Relaxed surfaces of ScBiY2S6 (Ibca)

Miller indices refer to the conventional cell with roughly a = 12.7 Å, b = 12.7 Å, c = 12.6 Å. A slab's termination, or an adsorbate's site, needn't be the most stable one. Unless it was free, the lattice is the bulk crystal's, which may come from another functional.

A (111) slab (12 Bi, 72 S, 12 Sc and 24 Y atoms), relaxed in r2SCAN:
120
Lattice="17.8252 0 0 8.8678 15.4625 0 0 0 25.335" pbc="T T F"
S 17.896 2.358 7.676
S 10.871 14.411 7.658
S 24.733 14.391 7.734
S 13.674 2.761 7.972
S 4.504 2.232 8.107
S 8.535 10.493 8.079
S 11.381 6.186 8.242
S 8.743 2.517 8.27
S 15.325 6.238 8.275
S 6.869 6.928 8.322
S 15.487 14.712 8.394
S 22.863 10.163 8.543
Bi 6.394 4.12 8.735
Y 11.203 3.476 8.774
Y 9.38 7.973 8.767
Sc 17.846 0.065 8.861
Bi 10.561 12.079 8.891
Y 14.022 0.343 9.002
Y 2.22 3.238 9.009
Sc 8.774 0.168 9.245
Bi 16.008 3.668 9.179
Sc 13.354 7.535 9.161
Sc 4.703 7.772 9.252
Y 24.588 12.157 9.285
Y 12.983 15.277 9.267
S 19.883 8.5 9.399
S 15.396 9.532 9.351
Bi 20.657 11.233 9.37
Y 17.318 7.498 9.48
Y 15.629 12.289 9.493
S 18.238 13.074 9.508
S 11.334 0.821 9.701
S 4.046 5.304 9.681
S 11.587 9.325 9.667
S 18.346 5.042 10.112
S 22.257 13.418 10.147
S 13.05 12.668 10.16
S 1.957 1.072 10.456
S 16.004 1.145 10.528
S 8.916 13.367 10.479
S 7.045 3.974 11.313
S 10.982 4.171 11.35
S 8.964 7.381 11.312
S 13.537 7.196 11.622
S 8.42 0.216 11.729
S 4.856 8.111 11.691
S 20.387 11.186 11.98
S 24.247 11.349 12
S 13.915 15.432 12.013
S 15.507 4.428 12.091
S 17.422 7.715 12.091
S 15.852 12.159 12.136
Y 20.021 8.429 12.233
Y 11.268 8.55 12.211
Y 18.386 13.159 12.199
Bi 10.776 1.506 12.263
Y 4.906 5.467 12.277
Bi 15.191 9.471 12.26
Sc 8.98 5.201 12.668
Sc 17.892 5.201 12.668
Sc 13.414 12.932 12.668
Sc 22.326 12.932 12.668
Bi 2.769 0.931 13.075
Y 6.692 1.852 13.124
Y 15.764 1.973 13.102
Y 13.054 4.936 13.058
Bi 7.184 8.896 13.072
Y 8.441 12.706 13.136
S 18.362 2.687 13.244
S 20.278 5.975 13.244
S 10.975 13.705 13.199
S 12.912 10.432 13.322
S 20.406 14.516 13.335
S 24.266 14.679 13.355
S 13.104 2.291 13.644
S 9.54 10.186 13.606
S 4.422 3.207 13.713
S 8.996 3.021 14.023
S 6.977 6.231 13.985
S 10.914 6.428 14.022
S 19.78 9.257 14.807
S 16.002 9.33 14.879
S 17.912 12.498 14.856
S 17.439 5.36 15.223
S 22.396 12.447 15.188
S 13.777 13.197 15.175
S 6.626 9.581 15.634
S 6.373 1.077 15.668
S 13.914 5.098 15.654
S 8.589 12.79 15.827
Y 11.199 13.575 15.842
S 15.902 1.902 15.936
Y 18.467 2.904 15.855
S 2.563 0.87 15.984
Bi 23.995 14.631 15.965
Sc 13.256 2.63 16.083
Sc 9.186 10.234 16.09
Y 13.844 10.588 16.068
Y 20.064 13.708 16.05
Sc 4.606 2.867 16.174
Bi 19.777 6.734 16.156
Y 15.74 7.164 16.326
Y 21.763 10.059 16.333
Bi 16.267 13.785 16.444
Sc 17.939 10.337 16.474
Y 8.58 2.429 16.568
Bi 11.566 6.282 16.6
Y 6.756 6.926 16.561
S 12.922 0.239 16.792
S 11.34 11.153 16.941
S 11.091 3.474 17.013
S 2.635 4.164 17.06
S 6.578 4.216 17.093
S 9.216 7.885 17.065
S 13.456 8.17 17.228
S 18.293 15.371 17.256
S 22.111 7.641 17.363
S 19.919 11.474 17.601
S 17.888 8.044 17.659
S 15.957 11.453 17.677

A (110) slab (8 Bi, 48 S, 8 Sc and 16 Y atoms), relaxed in r2SCAN with the first 40 atoms held:
80
Lattice="10.9247 0 0 -3.6901 10.2826 0 0 0 31.9003" pbc="T T F"
Y 2.163 6.164 12.117
S 6.091 9.404 12.243
S 4.888 6.062 12.285
S 6.146 0.847 12.445
Y 5.085 3.345 12.573
Y -2.222 8.487 12.573
S 2.376 3.5 12.701
S 7.709 4.077 12.861
S -0.476 6.338 12.903
Y 8.726 1.547 13.028
S -0.773 10.045 14.298
S 2.314 7.742 14.376
Bi 5.061 7.969 14.359
S -0.538 2.893 14.735
Sc 5.463 0 14.807
Sc -1.845 5.141 14.807
S 7.774 7.388 14.878
S 4.922 2.539 15.237
S 8.009 0.237 15.316
Bi 2.175 2.313 15.254
Y -1.49 8.735 16.585
S 7.712 3.944 16.71
S -0.474 6.205 16.752
S 4.86 6.782 16.912
Y 9.457 1.795 17.04
Y 2.15 6.937 17.04
S 1.09 9.435 17.168
S 2.348 4.22 17.328
S 1.145 0.878 17.37
Y 5.072 4.118 17.496
Bi 8.714 5.398 18.827
S 8 8.06 18.844
S 4.79 10.188 18.765
S 4.366 2.1 19.203
Sc 1.809 2.57 19.274
S -0.747 3.041 19.345
Sc 5.427 7.712 19.274
S 2.853 7.363 19.704
Bi 2.139 10.025 19.721
S 6.063 5.235 19.783
S 0.336 8.779 7.838
S 6.802 1.289 7.871
S 1.231 1.752 7.961
Y 6.105 3.843 8.16
S 8.64 4.292 8.17
S 4.753 6.142 8.154
Y 9.507 1.729 8.422
Y 2.253 6.985 8.356
S 6.07 9.392 8.44
Y -2.183 9.437 8.674
Bi 5.168 0.24 9.73
S 1.195 5.089 9.758
S 4.413 2.939 9.954
S 8.036 7.252 10.235
Sc 5.527 7.732 10.217
Sc 1.835 2.562 10.291
S 2.958 8.25 10.468
Bi -1.494 4.911 10.776
S 2.445 0.154 10.904
S -0.672 2.272 10.904
Y 9.535 1.088 21.046
S 1.278 0.935 21.189
S -0.938 6.139 21.206
S 2.403 4.271 21.324
Y -2.2 8.548 21.464
Y 5.029 3.364 21.647
S 6.886 1.331 21.731
S 5.971 8.596 21.678
S 0.41 9.245 21.7
Y 1.601 6.833 22.193
S 9.63 2.793 23.131
S 6.634 4.935 23.334
Sc 5.5 0.107 23.362
Bi 1.32 3.038 23.378
Sc -1.674 5.291 23.377
S 4.184 2.089 23.835
S 3.002 8.323 23.866
Bi 6.068 7.322 23.958
S -2.3 7.746 24.079
S 0.646 5.431 24.34

A (101) slab (8 Bi, 48 S, 8 Sc and 16 Y atoms), relaxed in r2SCAN with the first 40 atoms held:
80
Lattice="10.9247 0 0 -3.6175 10.3083 0 0 0 31.8601" pbc="T T F"
S -0.801 10.161 12.106
Y 5.048 8.038 12.181
S 2.339 7.849 12.251
Sc 5.389 0.052 12.623
S -0.511 2.989 12.575
Sc 9.043 5.206 12.623
S 7.672 7.423 12.671
S 4.822 2.562 12.996
S 7.962 0.251 13.14
Y 2.113 2.374 13.066
Bi -1.516 8.819 14.405
S 7.736 4.023 14.536
S -0.514 6.259 14.61
S 4.851 6.932 14.679
Y 9.397 1.872 14.851
Y 2.126 7.026 14.851
S 1.135 9.566 15.024
S 2.276 4.282 15.093
S 1.052 1.017 15.167
Bi 5.023 4.183 15.298
Y 8.666 5.473 16.637
S 4.725 10.29 16.562
S 7.946 8.092 16.707
S 4.281 2.082 17.031
Sc 1.735 2.642 17.08
S -0.81 3.201 17.128
Sc 5.389 7.796 17.08
S 2.832 7.5 17.452
Y 2.113 10.119 17.522
S 6.053 5.302 17.597
Bi 9.372 1.1 18.861
S 2.419 4.266 18.992
S 1.195 1.002 19.066
S -1.282 6.026 19.135
Y 4.998 3.411 19.308
Y -2.273 8.566 19.308
S 5.927 8.66 19.48
S 0.367 9.333 19.549
S 6.659 1.26 19.623
Bi 1.369 6.773 19.754
S 1.112 5.002 7.589
S 4.326 2.792 7.793
S 3.047 8.399 7.906
Y 4.825 0.244 8.092
S 7.774 6.967 8.084
S 2.297 0.067 8.511
S -0.778 2.369 8.537
Sc 1.791 2.677 8.471
Sc 5.456 7.741 8.491
Y -1.416 4.967 8.67
Bi 2.121 6.395 9.641
S 6.145 9.407 10.089
S 4.823 6.109 10.173
S 6.045 0.824 10.269
Y -2.224 8.516 10.272
Y 5.03 3.339 10.372
S 7.667 4.159 10.644
S 2.336 3.638 10.662
S -0.539 6.414 10.678
Bi 8.792 1.718 10.787
S 9.654 2.838 21.023
Y 1.461 2.868 21.093
S 6.509 5.007 21.101
S 3.134 8.264 21.353
Sc 5.294 0.15 21.609
S 4.027 2.377 21.603
Sc 9.072 5.243 21.646
S -2.458 7.822 21.964
Y 5.664 7.564 22.077
S 0.719 5.386 22.163
S 6.84 1.252 23.29
Bi 5.977 3.742 23.34
Y 9.376 1.874 23.441
Y 2.111 7.199 23.474
S 0.532 9.287 23.547
S 1.187 1.668 23.571
S 5.992 9.52 23.871
S 8.535 4.409 23.996
S 4.434 6.193 24.005
Bi -2.28 9.463 24.034

A (011) slab (8 Bi, 48 S, 8 Sc and 16 Y atoms), relaxed in r2SCAN with the first 40 atoms held:
80
Lattice="10.9247 0 0 3.617 10.3085 0 0 0 31.7986" pbc="T T F"
Y 5.049 3.579 12.106
S 12.06 6.805 12.213
S 2.339 3.545 12.304
S 4.725 8.499 12.361
Bi 2.138 0.74 12.549
Bi 9.409 5.895 12.549
S 4.885 0.868 12.736
S 10.35 1.479 12.793
S 7.672 3.694 12.884
Y 13.038 9.242 12.991
S 4.851 5.184 14.317
Y 2.127 5.38 14.322
S 7.946 7.52 14.333
S 7.675 0.292 14.689
Sc 9.043 2.539 14.777
Sc 5.39 7.693 14.777
S 10.412 4.786 14.864
S 2.833 7.866 15.22
Y 8.652 10.006 15.231
S 5.928 10.202 15.236
Y 8.666 6.143 16.562
S 10.414 1.383 16.669
S 7.737 3.598 16.76
S 2.277 4.209 16.817
Bi 5.024 4.337 17.005
Bi 12.295 9.491 17.005
S 4.823 1.532 17.249
S 6.054 6.887 17.193
S 9.643 8.581 17.34
Y 2.113 1.498 17.447
Y 9.398 2.79 18.778
S 10.115 5.426 18.773
S 13.344 7.573 18.789
S 6.434 9.71 19.145
Sc 12.661 5.103 19.233
Sc 9.007 10.257 19.233
S 7.963 0.496 19.32
S 1.053 2.633 19.676
S 4.282 4.78 19.692
Y 4.999 7.416 19.687
S 6.888 6.3 7.916
S 4.104 8.98 7.897
S 9.475 9.445 7.923
Y 1.113 1.202 8.141
S 9.58 1.846 8.289
S 2.328 3.561 8.295
Bi 4.969 4.328 8.253
Bi 12.248 9.426 8.288
S 12.015 6.795 8.412
Y 9.342 6.856 8.685
Y 5.755 7.975 9.743
S 6.075 2.508 9.795
S 2.849 0.337 9.915
S 10.075 4.618 10.235
Sc 12.587 5.13 10.217
Sc 8.997 10.254 10.234
S 4.32 5.66 10.34
Y 8.718 2.323 10.755
S 11.547 9.992 10.784
S 8.306 7.894 10.867
Y 12.231 8.798 21.032
S 4.747 1.666 21.163
S 8.199 3.402 21.187
S 9.559 8.675 21.203
Bi 9.409 5.864 21.529
S 12.142 6.028 21.597
Bi 2.143 0.681 21.651
S 6.653 6.541 21.669
S 3.962 8.844 21.793
Y 5.594 4.077 22.115
S 8.454 0.046 23.204
Y 5.798 0.293 23.165
S 11.573 2.193 23.441
Sc 8.917 2.539 23.4
Sc 5.348 7.638 23.365
Y 12.284 4.626 23.775
S 6.901 9.571 23.783
S 3.996 5.548 23.871
S 9.695 5.01 24.133
S 6.528 2.68 24.204
